Relaxed structures: C2/m Sr2Ru3O10(110) on C2/m TiO(20-1)

2 cells of Sr2Ru3O10(110) on 3 of TiO(20-1), with [001] along [1-12]; the film is strained by +1.0% and −2.3% in the plane and +1.1% along its normal. The learned potential PET-MAD placed the film on the substrate, for up to three pairs of terminations. DFT then relaxed up to 6 Å on each side of the interface, with the rest of the substrate held and the rest of the film rigid, and the same atoms of each slab alone.

The interface (105 O, 18 Ru, 12 Sr and 45 Ti atoms), relaxed in r2SCAN+rVV10:
180
Lattice="-2.0641 6.2722 0 -10.3206 -6.2722 0 0 0 40.32" pbc="T T F"
O -10.327 -6.244 6.927
O -8.26 -4.412 6.937
O -8.263 0.028 6.927
O -4.134 0.028 6.927
O -6.196 1.86 6.937
O -2.068 1.86 6.937
O -10.329 -2.146 6.957
O -6.201 -2.146 6.957
Ti -10.325 -0.237 7.032
Ti -6.197 -0.237 7.032
Ti -2.069 -0.237 7.032
O -4.137 4.126 6.957
Ti -10.327 -4.108 7.068
Ti -8.263 2.164 7.068
Ti -4.135 2.164 7.068
Ti -8.261 -4.218 8.996
Ti -10.323 -2.222 9
Ti -6.195 -2.222 9
O -10.323 -0.079 9.002
O -6.195 -0.079 9.002
O -2.067 -0.079 9.002
Ti -8.26 -0.031 9.013
Ti -4.132 -0.031 9.013
Ti -6.197 2.054 8.996
Ti -2.068 2.054 8.996
Ti -4.131 4.051 9
Ti -2.068 6.241 9.013
O -8.26 -2.133 9.087
O -4.131 -2.133 9.087
O -2.067 4.139 9.087
Ti -10.323 -4.331 10.963
Ti -8.259 1.941 10.963
Ti -4.131 1.941 10.963
O -8.259 -4.203 11.077
O -10.321 -2.2 11.084
O -6.192 -2.2 11.084
O -8.263 -0.066 11.085
O -4.135 -0.066 11.085
O -6.195 2.069 11.077
O -2.067 2.069 11.077
O -4.128 4.072 11.084
O -2.071 6.206 11.085
Ti -8.257 -2.075 11.194
Ti -4.128 -2.075 11.194
Ti -2.064 4.197 11.194
O -10.316 -4.218 13.067
Ti -10.331 -2.101 13.127
Ti -6.203 -2.122 13.124
Ti -8.275 -0.079 13.105
O -6.228 -0.018 13.148
Ti -4.115 -0.05 13.11
O -2.043 0.002 13.147
O -8.26 2.04 13.067
O -4.126 2.05 13.056
Ti -2.052 2.161 13.137
Ti -4.116 4.16 13.127
Ti -2.067 6.207 13.122
Ti -8.26 -4.122 13.176
O -10.328 0.017 13.226
Ti -6.192 2.104 13.166
Ti -4.155 -2.22 14.997
Ti -8.325 -2.197 15.069
Ti -2.009 4.06 15.096
O -8.206 -4.15 15.248
O -6.211 -1.993 15.173
O -10.332 -1.878 15.178
O -8.204 -0.057 15.212
O -4.16 -0.115 15.227
Ti -6.076 0.155 15.196
Ti -2.204 0.255 15.189
O -2.1 2.13 15.168
O -4.132 4.326 15.163
O -2.102 6.23 15.206
O -6.101 2.076 15.259
Ti -10.286 0.198 15.366
O -4.166 -2.178 17.034
O -10.229 -4.121 17.108
O -8.303 -2.045 17.112
Ti -0.209 0.229 17.228
Ti -4.239 4.211 17.159
O -2.18 4.403 17.191
Ti -6.168 -2.163 17.304
Ti -8.053 0.178 17.296
O -8.178 2.115 17.361
O -3.915 2.259 17.371
Ti -8.312 -4.032 17.505
Ti -5.949 2.066 17.53
Ti -10.198 -1.112 18.08
Ti -3.442 0.47 18.224
Ti -1.985 2.924 18.487
O -1.65 1.045 18.636
O -2.6 -1.188 18.794
O -8.871 -0.139 18.949
O -6.6 -1.771 18.987
O -11.651 -0.199 19.019
O -5.192 0.632 19.005
Ru -10.122 -4.502 19.145
Ru -4.662 -1.466 19.118
O -6.188 2.871 19.242
O -8.217 -3.978 19.348
O -10.704 -2.591 19.253
O -3.067 3.067 19.806
Ru -10.173 -1.029 20.559
Ru -4.842 2.049 20.594
Sr -8.11 2.279 20.603
Sr -2.972 5.442 20.741
O -5.181 -1.46 21.011
O -10.334 -4.747 21.071
O -3.54 0.842 21.301
O -8.912 -2.15 21.436
O -9.854 0.599 21.576
O -6.259 1.314 21.743
O -4.887 3.606 21.679
Ru -8.682 -3.974 21.841
O -11.435 -1.689 21.883
Ru -3.556 -0.957 21.908
Sr -6.951 -0.82 22.686
Sr -1.685 2.297 22.736
O -7.012 -3.346 22.774
O -1.876 -0.255 22.812
O -9.192 -4.164 23.607
O -4.088 -1.024 23.686
Sr -10.95 -0.653 24.135
Sr -5.789 2.483 24.135
O -8.99 0.868 24.511
O -3.83 4.004 24.511
Ru -7.576 -3.557 24.641
O -8.321 -1.739 24.601
Ru -2.416 -0.421 24.641
O -3.16 1.397 24.601
O -6.486 0.189 24.94
O -1.326 3.325 24.94
O -5.813 -2.921 25.131
O -0.653 0.215 25.131
Ru -8.067 -0.244 25.782
Ru -2.907 2.892 25.782
O -8.252 -3.835 26.434
O -3.091 -0.699 26.434
O -9.653 -0.664 26.623
O -4.492 2.472 26.623
Ru -6.489 -3.199 26.923
Ru -1.329 -0.063 26.923
O -7.809 1.253 26.966
O -2.648 4.389 26.966
O -7.143 -1.351 27.052
O -1.983 1.785 27.052
Sr -10.342 -2.964 27.427
Sr -5.182 0.172 27.427
O -10.043 -5.647 27.777
O -4.883 -2.511 27.777
O -6.902 -3.442 28.81
O -1.741 -0.306 28.81
Sr -8.767 0.199 28.964
Sr -3.607 3.335 28.964
Ru -10.415 -5.947 29.598
Ru -5.254 -2.811 29.598
O -11.889 -1.438 29.559
O -6.729 1.698 29.559
O -9.56 -2.221 29.743
O -4.4 0.915 29.743
O -6.11 -1.119 29.766
O -0.949 2.017 29.766
O -8.619 -5.227 30.234
O -3.458 -2.091 30.234
Ru -10.99 -2.656 30.886
Ru -5.83 0.48 30.886
O -7.51 0.188 31.401
O -2.35 3.324 31.401
O -5.736 -3.129 31.618
Sr -7.965 -2.262 31.589
O -0.575 0.007 31.618
Sr -2.804 0.874 31.589
O -10.524 -1.147 31.968
Ru -11.248 0.657 31.971
O -5.364 1.989 31.968
Ru -6.088 3.794 31.971
O -9.934 -3.688 32.054
O -4.773 -0.552 32.054
O -10.467 1.065 33.408
O -5.307 4.201 33.408

The strained slab of C2/m Sr2Ru3O10(110) alone (60 O, 18 Ru and 12 Sr atoms), relaxed in r2SCAN+rVV10:
90
Lattice="-2.0641 6.2722 0 -10.3206 -6.2722 0 0 0 28.8" pbc="T T F"
O -6.068 -1.677 7.007
O -0.907 1.452 7.012
O -11.469 0.106 8.183
O -6.315 3.244 8.18
Ru -10.22 -4.311 8.271
O -10.801 -2.477 8.263
Ru -5.064 -1.172 8.27
O -5.648 0.664 8.257
O -8.494 -3.639 8.628
O -3.34 -0.502 8.623
Sr -8.315 1.872 8.603
Sr -3.158 5.019 8.612
O -8.763 -0.53 8.758
O -3.607 2.613 8.757
Ru -10.403 -0.977 9.318
Ru -5.246 2.163 9.314
O -10.759 -4.658 10.041
O -5.6 -1.518 10.04
O -11.886 -1.361 10.462
O -10.128 0.622 10.504
O -6.726 1.777 10.461
O -4.972 3.763 10.501
Ru -8.967 -3.955 10.623
O -9.508 -2.147 10.616
Ru -3.81 -0.816 10.624
O -4.346 0.992 10.612
Sr -7.556 -0.592 11.23
Sr -2.393 2.543 11.23
O -7.323 -3.29 11.42
O -2.164 -0.153 11.42
O -9.318 -4.176 12.446
O -4.16 -1.038 12.446
Sr -11.071 -0.603 12.785
Sr -5.911 2.533 12.785
O -9.111 0.917 13.16
O -3.951 4.054 13.16
Ru -7.697 -3.508 13.291
O -8.442 -1.689 13.251
Ru -2.537 -0.372 13.291
O -3.282 1.447 13.251
O -6.607 0.239 13.589
O -1.447 3.375 13.589
O -5.934 -2.871 13.781
O -0.774 0.265 13.781
Ru -8.188 -0.194 14.432
Ru -3.028 2.942 14.432
O -8.373 -3.785 15.084
O -3.213 -0.649 15.084
O -9.774 -0.614 15.273
O -4.614 2.522 15.273
Ru -6.611 -3.15 15.572
Ru -1.45 -0.014 15.572
O -7.93 1.303 15.615
O -2.769 4.439 15.615
O -7.264 -1.301 15.701
O -2.104 1.835 15.701
Sr -10.464 -2.914 16.076
Sr -5.303 0.222 16.076
O -10.164 -5.597 16.427
O -5.004 -2.461 16.427
O -7.023 -3.392 17.46
O -1.863 -0.256 17.46
Sr -8.888 0.249 17.613
Sr -3.728 3.385 17.613
Ru -5.376 -2.761 18.247
Ru -0.215 0.375 18.247
O -6.85 1.747 18.209
O -1.689 4.883 18.209
O -9.681 -2.172 18.392
O -6.231 -1.069 18.416
O -4.521 0.964 18.392
O -1.071 2.067 18.416
O -8.74 -5.178 18.883
O -3.579 -2.042 18.883
Ru -11.112 -2.606 19.536
Ru -5.951 0.53 19.536
O -7.632 0.237 20.05
O -2.471 3.373 20.05
Sr -8.086 -2.213 20.239
Sr -2.926 0.924 20.239
O -5.857 -3.079 20.267
O -0.697 0.057 20.267
Ru -9.305 -5.565 20.62
Ru -4.145 -2.429 20.62
O -10.645 -1.097 20.617
O -5.485 2.039 20.617
O -10.055 -3.638 20.704
O -4.894 -0.502 20.704
O -8.524 -5.157 22.058
O -3.364 -2.021 22.058

The interface (105 O, 18 Ru, 12 Sr and 45 Ti atoms), relaxed in r2SCAN+rVV10:
180
Lattice="-2.0641 6.2722 0 -10.3206 -6.2722 0 0 0 40.32" pbc="T T F"
O -10.329 -4.324 6.79
O -8.264 -2.161 6.773
O -4.135 -2.161 6.773
O -8.265 1.949 6.79
O -4.137 1.949 6.79
O -2.071 4.112 6.773
Ti -8.268 -4.246 7.119
Ti -8.269 -0.141 7.101
Ti -4.141 -0.141 7.101
Ti -6.204 2.026 7.119
Ti -2.076 2.026 7.119
Ti -2.076 6.131 7.101
Ti -10.328 -2.205 7.18
Ti -6.199 -2.205 7.18
Ti -4.135 4.067 7.18
Ti -10.321 -4.226 9.022
Ti -10.325 -0.167 8.973
Ti -6.197 -0.167 8.973
Ti -2.069 -0.167 8.973
Ti -8.257 2.046 9.022
Ti -4.128 2.046 9.022
O -8.256 -4.298 9.117
O -10.331 -2.19 9.112
O -6.203 -2.19 9.112
O -8.262 -0.076 9.112
O -4.133 -0.076 9.112
O -6.192 1.974 9.117
O -2.064 1.974 9.117
O -4.139 4.082 9.112
O -2.069 6.196 9.112
Ti -10.32 -2.236 11.138
Ti -6.192 -2.236 11.138
O -10.32 -0.119 11.106
O -6.192 -0.119 11.106
O -2.063 -0.119 11.106
Ti -4.128 4.036 11.138
Ti -8.263 -4.288 11.158
O -8.257 -2.181 11.227
O -4.129 -2.181 11.227
Ti -8.255 -0.063 11.172
Ti -4.127 -0.063 11.172
Ti -6.199 1.984 11.158
Ti -2.07 1.984 11.158
O -2.065 4.091 11.227
Ti -2.063 6.209 11.172
Ti -10.34 -4.366 13.037
Ti -8.249 1.9 13.034
Ti -4.116 1.924 13.023
O -8.262 -4.167 13.189
O -10.323 -2.253 13.203
O -6.188 -2.259 13.214
O -8.237 -0.07 13.198
O -4.138 -0.057 13.202
O -6.184 2.11 13.202
O -2.069 2.135 13.221
O -4.129 4.037 13.217
O -2.073 6.209 13.195
Ti -8.258 -2.039 13.374
Ti -4.119 -2.029 13.384
Ti -2.067 4.241 13.377
O -8.249 1.994 15.143
O -4.107 2.096 15.142
Ti -8.247 -4.29 15.236
O -10.327 -4.221 15.155
O -10.317 -0.056 15.176
Ti -6.167 -2.182 15.299
Ti -10.358 -2.082 15.272
Ti -8.311 -0.099 15.273
O -6.203 -0.088 15.318
Ti -4.114 0.018 15.273
O -2.059 -0.023 15.291
Ti -6.175 2.024 15.286
Ti -4.147 4.218 15.293
Ti -2.058 6.247 15.261
Ti -2.07 1.99 15.427
O -8.173 -4.121 17.126
O -8.201 -0.554 17.071
O -12.171 -0.226 17.122
O -4.221 0.001 17.12
O -6.181 1.881 17.135
O -10.452 -2.114 17.178
O -6.12 -2.101 17.166
O -2.039 2.227 17.186
O -4.076 4.248 17.204
Ti -6.309 -0.139 17.526
Ti -2.207 4.191 17.803
Ti -8.707 -2.434 17.93
Ti -9.048 -5.383 18.365
Ti -2.818 -0.467 18.436
Ti -6.146 2.983 18.731
O -9.779 -3.828 18.994
O -4.201 -1.454 19.145
Ru -1.226 1.471 19.232
O -3.066 5.459 19.215
Ru -6.199 -1.826 19.281
O -6.753 0.159 19.289
O -7.779 2.481 19.448
O -1.86 3.348 19.433
O -10.028 0.185 19.517
O -8.133 -2.163 19.611
O -2.963 0.688 19.835
O -4.762 2.837 19.761
Ru -8.271 1.004 20.73
Ru -3.236 4.032 20.834
Sr -10.355 -2.12 20.875
Sr -5.141 0.692 20.978
O -0.801 1.307 21.103
O -6.008 -1.657 21.209
O -7.402 -4.133 21.612
O -2.357 -1.15 21.774
O -8.416 -0.583 21.793
O -3.109 2.504 21.895
Ru -7.681 -2.331 21.984
Ru -2.45 0.73 22.003
O -6.961 1.664 22.04
O -1.901 4.898 22.003
O -9.343 -2.958 22.936
Sr -4.388 -2.381 22.95
Sr -9.577 -5.448 22.96
O -4.113 0.147 22.987
O -7.128 -2.187 23.771
O -1.923 0.909 23.818
Sr -7.421 0.557 24.307
Sr -2.261 3.693 24.307
O -9.381 -0.963 24.683
O -4.221 2.173 24.683
O -7.986 -4.629 24.773
Ru -8.731 -2.81 24.813
O -2.826 -1.493 24.773
Ru -3.57 0.326 24.813
O -11.885 -0.285 25.112
O -6.725 2.851 25.112
O -10.494 -3.447 25.303
O -5.334 -0.311 25.303
Ru -10.304 0.148 25.954
Ru -5.144 3.284 25.954
O -8.055 -2.533 26.606
O -2.895 0.603 26.606
O -8.718 0.568 26.795
O -3.558 3.704 26.795
Ru -9.818 -3.168 27.095
O -10.563 -1.349 27.138
Ru -4.657 -0.032 27.095
O -5.402 1.787 27.138
O -9.164 -5.017 27.224
O -4.004 -1.881 27.224
Sr -5.965 -3.404 27.599
Sr -0.804 -0.268 27.599
O -6.264 -0.721 27.949
O -1.104 2.415 27.949
O -9.405 -2.926 28.982
O -4.245 0.21 28.982
Sr -9.604 -0.295 29.136
Sr -4.444 2.841 29.136
O -11.643 -1.793 29.732
O -6.482 1.343 29.732
Ru -11.053 -3.557 29.77
Ru -5.892 -0.42 29.77
O -10.197 -5.249 29.938
O -5.037 -2.113 29.938
O -8.811 2.126 29.915
O -3.651 5.262 29.915
O -7.688 -1.141 30.406
O -2.528 1.996 30.406
Ru -7.381 2.56 31.058
Ru -2.22 5.696 31.058
O -10.861 -0.283 31.573
O -5.701 2.853 31.573
Sr -8.342 -4.106 31.762
O -10.571 -3.239 31.79
Sr -3.182 -0.97 31.762
O -5.411 -0.103 31.79
Ru -7.123 -0.753 32.143
O -7.847 1.051 32.14
Ru -1.963 2.383 32.143
O -2.687 4.187 32.14
O -6.373 -2.68 32.226
O -1.213 0.456 32.226
O -7.904 -1.161 33.581
O -2.744 1.976 33.581
